Relaxed structures: P-3m1 Ge2Sb2Te5(0001) on C2/m In2Si2O7(010)

6 cells of Ge2Sb2Te5(0001) on 3 of In2Si2O7(010), with [1-100] along [101]; the film is strained by +2.6% and −4.8% in the plane and +1.5% along its normal. The learned potential PET-MAD placed the film on the substrate, for up to three pairs of terminations. DFT then relaxed up to 6 Å on each side of the interface, with the rest of the substrate held and the rest of the film rigid, and the same atoms of each slab alone.

The interface (24 Ge, 30 In, 105 O, 24 Sb, 30 Si and 60 Te atoms), relaxed in r2SCAN+rVV10:
273
Lattice="3.2356 6.4791 0 -10.8768 6.4791 0 0 0 69.12" pbc="T T F"
O 0.711 1.803 7.215
O -6.887 4.679 7.213
O -2.183 4.679 7.213
O -5.461 8.283 7.215
O -0.757 8.283 7.215
O -8.356 11.158 7.213
In -5.441 3.241 7.324
In -0.737 3.241 7.324
In -6.909 9.721 7.324
O -8.525 6.48 8.317
O -3.821 6.48 8.317
O 0.883 6.48 8.317
Si -7.731 5.078 8.564
Si -3.026 5.078 8.564
Si 1.678 5.078 8.564
Si -9.32 7.881 8.564
Si -4.616 7.881 8.564
Si 0.088 7.881 8.564
O -1.916 2.439 8.839
O -4.26 4.042 8.84
O 0.444 4.042 8.84
O -8.089 8.919 8.839
O -3.385 8.919 8.839
O -5.728 10.521 8.84
O 0.632 1.422 9.919
O -6.808 5.057 9.92
O -2.104 5.057 9.92
O -5.54 7.901 9.919
O -0.836 7.901 9.919
O -8.276 11.536 9.92
In -5.44 3.241 10.415
In -0.736 3.241 10.415
In -6.909 9.72 10.415
In -0.001 0.001 11.33
In -6.173 6.48 11.33
In -1.469 6.48 11.33
O -1.404 1.713 11.684
O -4.771 4.766 11.686
O -0.067 4.766 11.686
O -7.577 8.192 11.684
O -2.873 8.192 11.684
O -6.239 11.245 11.686
Si -2.341 1.811 13.013
O -3.086 3.24 13.013
O 1.618 3.24 13.013
Si -3.831 4.668 13.013
Si 0.873 4.668 13.013
O -7.341 5.767 13.013
O -2.637 5.768 13.013
O 2.067 5.768 13.013
O -9.708 7.191 13.013
O -5.004 7.191 13.013
O -0.3 7.191 13.013
Si -8.514 8.29 13.013
Si -3.81 8.29 13.013
O -4.555 9.719 13.013
Si -5.3 11.147 13.013
O -1.419 1.716 14.36
O -4.754 4.764 14.36
O -0.05 4.764 14.36
O -7.592 8.195 14.36
O -2.888 8.195 14.36
O -6.222 11.243 14.36
In 0 0 14.673
In -6.173 6.479 14.673
In -1.468 6.479 14.673
In -5.438 3.24 15.664
In -0.734 3.24 15.664
In -6.907 9.719 15.664
O 0.685 1.524 15.977
O -6.857 4.955 15.977
O -2.153 4.955 15.977
O -5.488 8.003 15.977
O -0.784 8.003 15.977
O -8.326 11.434 15.977
O -1.903 2.528 17.324
O -4.27 3.951 17.324
O 0.434 3.951 17.324
Si -7.78 5.051 17.324
Si -3.076 5.051 17.324
Si 1.629 5.051 17.324
O -8.525 6.479 17.324
O -3.821 6.479 17.324
O 0.884 6.479 17.324
Si -9.27 7.908 17.324
Si -4.566 7.908 17.324
Si 0.138 7.908 17.324
O -8.075 9.007 17.324
O -3.371 9.007 17.324
O -5.738 10.43 17.324
O 0.685 1.524 18.67
O -6.857 4.955 18.67
O -2.153 4.955 18.67
O -5.488 8.003 18.67
O -0.784 8.003 18.67
O -8.326 11.434 18.67
In -5.438 3.24 18.984
In -0.734 3.24 18.984
In -6.907 9.719 18.984
In 0 0 19.974
In -6.173 6.479 19.974
In -1.468 6.479 19.974
O -1.419 1.716 20.288
O -4.754 4.764 20.288
O -0.05 4.764 20.288
O -7.592 8.195 20.288
O -2.888 8.195 20.288
O -6.222 11.243 20.288
Si -2.341 1.811 21.634
O -3.086 3.24 21.634
O 1.618 3.24 21.634
Si -3.831 4.668 21.634
Si 0.873 4.668 21.634
O -7.341 5.767 21.634
O -2.637 5.768 21.634
O 2.067 5.768 21.634
O -9.708 7.191 21.634
O -5.004 7.191 21.634
O -0.3 7.191 21.634
Si -8.514 8.29 21.634
Si -3.81 8.29 21.634
O -4.555 9.719 21.634
Si -5.3 11.147 21.634
O -1.394 1.71 22.961
O -4.775 4.772 22.962
O -0.054 4.769 22.97
O -7.586 8.2 22.974
O -2.888 8.187 22.971
O -6.228 11.238 22.973
In -6.179 6.492 23.313
In -1.47 6.479 23.303
In -7.632 12.949 23.315
In -0.718 3.239 24.231
In -2.223 9.722 24.226
In -6.906 9.718 24.276
O -0.788 7.946 24.633
O 0.674 1.429 24.71
O -2.143 5.033 24.661
O -6.851 5.052 24.697
O -5.546 7.96 24.698
O -8.275 11.472 24.685
O -1.881 2.473 25.813
O -4.295 4.009 25.807
O 0.431 4.021 25.846
O -3.371 8.937 25.839
O -8.078 8.95 25.902
O -5.741 10.511 25.893
Si -3.078 5.081 26.005
Si 1.678 5.059 26.037
Si 0.133 7.881 25.984
Si -7.735 5.084 26.077
O 0.932 6.485 26.143
Si -9.311 7.888 26.086
Si -4.622 7.905 26.052
O -3.879 6.476 26.184
O -8.517 6.488 26.32
O -0.709 8.171 27.337
O 0.677 1.739 27.429
In -0.765 3.271 27.38
O -6.841 4.752 27.411
O -2.256 4.759 27.366
O -5.434 8.225 27.435
In -2.177 9.689 27.373
O -8.383 11.254 27.428
In -6.909 9.739 27.46
Te 2.139 6.457 29.801
Te -8.509 8.561 29.844
Te -5.173 10.794 29.834
Te -4.915 6.477 29.875
Te -1.521 8.797 30.035
Te -1.241 4.199 30.076
Sb -6.166 8.572 31.542
Sb 1.194 4.223 31.566
Sb -9.591 6.236 31.63
Sb -2.129 1.896 31.722
Sb -5.861 4.313 31.702
Sb -2.659 6.517 31.749
Te -3.575 4.284 33.64
Te 0.106 2.083 33.681
Te -0.093 6.308 33.744
Te -3.693 8.496 33.725
Te -7.312 10.694 33.725
Te -7.203 6.429 33.754
Ge -1.063 4.034 35.405
Ge -4.688 6.194 35.405
Ge 2.368 6.194 35.405
Ge -8.314 8.354 35.405
Ge -1.258 8.354 35.405
Ge -4.883 10.514 35.405
Te -2.194 2.015 37.157
Te -5.819 4.175 37.157
Te 1.237 4.175 37.157
Te -9.445 6.334 37.157
Te -2.389 6.334 37.157
Te -6.014 8.494 37.157
Ge 0.215 1.872 38.892
Ge -3.41 4.032 38.892
Ge -7.036 6.192 38.892
Ge 0.02 6.192 38.892
Ge -3.605 8.351 38.892
Ge -7.231 10.511 38.892
Te -1.085 4.138 40.58
Te -4.711 6.298 40.58
Te 2.345 6.298 40.58
Te -8.337 8.458 40.58
Te -1.28 8.458 40.58
Te -4.906 10.617 40.58
Sb -2.105 1.873 42.637
Sb -5.731 4.033 42.637
Sb 1.325 4.033 42.637
Sb -9.357 6.192 42.637
Sb -2.3 6.192 42.637
Sb -5.926 8.352 42.637
Te 0.25 1.929 44.36
Te -3.376 4.088 44.36
Te -7.002 6.248 44.36
Te 0.055 6.248 44.36
Te -3.571 8.408 44.36
Te -7.197 10.567 44.36
Te -1.176 4.188 47.537
Te -4.801 6.348 47.537
Te 2.255 6.348 47.537
Te -8.427 8.507 47.537
Te -1.371 8.507 47.537
Te -4.996 10.667 47.537
Sb -2.196 1.949 49.259
Sb -5.822 4.109 49.259
Sb 1.235 4.109 49.259
Sb -9.447 6.269 49.259
Sb -2.391 6.269 49.259
Sb -6.017 8.428 49.259
Te 0.142 2.006 51.311
Te -3.483 4.166 51.311
Te -7.109 6.326 51.311
Te -0.053 6.326 51.311
Te -3.678 8.486 51.311
Te -7.304 10.645 51.311
Ge -1.063 4.034 52.991
Ge -4.688 6.194 52.991
Ge 2.368 6.194 52.991
Ge -8.314 8.354 52.991
Ge -1.258 8.354 52.991
Ge -4.883 10.514 52.991
Te -2.194 2.015 54.743
Te -5.819 4.175 54.743
Te 1.237 4.175 54.743
Te -9.445 6.334 54.743
Te -2.389 6.334 54.743
Te -6.014 8.494 54.743
Ge 0.215 1.872 56.478
Ge -3.41 4.032 56.478
Ge -7.036 6.192 56.478
Ge 0.02 6.192 56.478
Ge -3.605 8.351 56.478
Ge -7.231 10.511 56.478
Te -1.042 4.113 58.153
Te -4.668 6.273 58.153
Te 2.389 6.273 58.153
Te -8.293 8.432 58.153
Te -1.237 8.432 58.153
Te -4.863 10.592 58.153
Sb -2.007 1.813 60.2
Sb -5.633 3.973 60.2
Sb 1.423 3.973 60.2
Sb -9.258 6.132 60.2
Sb -2.202 6.132 60.2
Sb -5.828 8.292 60.2
Te 0.36 1.864 61.922
Te -3.266 4.023 61.922
Te -6.891 6.183 61.922
Te 0.165 6.183 61.922
Te -3.461 8.343 61.922
Te -7.086 10.502 61.922

The strained slab of P-3m1 Ge2Sb2Te5(0001) alone (24 Ge, 24 Sb and 60 Te atoms), relaxed in r2SCAN+rVV10:
108
Lattice="3.2356 6.4791 0 -10.8768 6.4791 0 0 0 46.08" pbc="T T F"
Te -1.3 4.315 7.067
Te -4.924 6.474 7.066
Te 2.129 6.476 7.066
Te -8.552 8.634 7.064
Te -1.495 8.635 7.065
Te -5.119 10.796 7.066
Sb -2.298 2.06 8.788
Sb -5.924 4.22 8.786
Sb 1.135 4.22 8.786
Sb -9.549 6.381 8.785
Sb -2.491 6.38 8.787
Sb -6.119 8.541 8.785
Te 0.086 2.082 10.821
Te -3.543 4.243 10.822
Te -7.165 6.403 10.821
Te -0.107 6.401 10.822
Te -3.734 8.561 10.821
Te -7.36 10.725 10.822
Ge -1.065 4.072 12.499
Ge -4.691 6.231 12.499
Ge 2.365 6.231 12.499
Ge -8.317 8.391 12.499
Ge -1.26 8.391 12.499
Ge -4.886 10.551 12.499
Te -2.196 2.052 14.251
Te -5.822 4.212 14.251
Te 1.234 4.212 14.251
Te -9.448 6.372 14.251
Te -2.391 6.372 14.251
Te -6.017 8.531 14.251
Ge 0.213 1.91 15.987
Ge -3.413 4.069 15.987
Ge -7.038 6.229 15.987
Ge 0.018 6.229 15.987
Ge -3.608 8.389 15.987
Ge -7.233 10.548 15.987
Te -1.088 4.176 17.674
Te -4.714 6.335 17.674
Te 2.342 6.335 17.674
Te -8.339 8.495 17.674
Te -1.283 8.495 17.674
Te -4.909 10.655 17.674
Sb -2.108 1.91 19.731
Sb -5.734 4.07 19.731
Sb 1.323 4.07 19.731
Sb -9.359 6.23 19.731
Sb -2.303 6.23 19.731
Sb -5.929 8.389 19.731
Te 0.247 1.966 21.454
Te -3.379 4.125 21.454
Te -7.004 6.285 21.454
Te 0.052 6.285 21.454
Te -3.574 8.445 21.454
Te -7.199 10.605 21.454
Te -1.178 4.225 24.632
Te -4.804 6.385 24.632
Te 2.252 6.385 24.632
Te -8.429 8.545 24.632
Te -1.373 8.545 24.632
Te -4.999 10.704 24.632
Sb -2.199 1.987 26.353
Sb -5.824 4.146 26.353
Sb 1.232 4.146 26.353
Sb -9.45 6.306 26.353
Sb -2.394 6.306 26.353
Sb -6.019 8.466 26.353
Te 0.14 2.044 28.405
Te -3.486 4.204 28.405
Te -7.112 6.363 28.405
Te -0.055 6.363 28.405
Te -3.681 8.523 28.405
Te -7.307 10.683 28.405
Ge -1.065 4.072 30.085
Ge -4.691 6.231 30.085
Ge 2.365 6.231 30.085
Ge -8.317 8.391 30.085
Ge -1.26 8.391 30.085
Ge -4.886 10.551 30.085
Te -2.196 2.052 31.837
Te -5.822 4.212 31.837
Te 1.234 4.212 31.837
Te -9.448 6.372 31.837
Te -2.391 6.372 31.837
Te -6.017 8.531 31.837
Ge 0.213 1.91 33.572
Ge -3.413 4.069 33.572
Ge -7.038 6.229 33.572
Ge 0.018 6.229 33.572
Ge -3.608 8.389 33.572
Ge -7.233 10.548 33.572
Te -1.045 4.15 35.248
Te -4.67 6.31 35.248
Te 2.386 6.31 35.248
Te -8.296 8.47 35.248
Te -1.24 8.47 35.248
Te -4.865 10.629 35.248
Sb -2.01 1.85 37.295
Sb -5.636 4.01 37.295
Sb 1.421 4.01 37.295
Sb -9.261 6.17 37.295
Sb -2.205 6.17 37.295
Sb -5.831 8.329 37.295
Te 0.357 1.901 39.016
Te -3.268 4.061 39.016
Te -6.894 6.22 39.016
Te 0.162 6.22 39.016
Te -3.463 8.38 39.016
Te -7.089 10.54 39.016
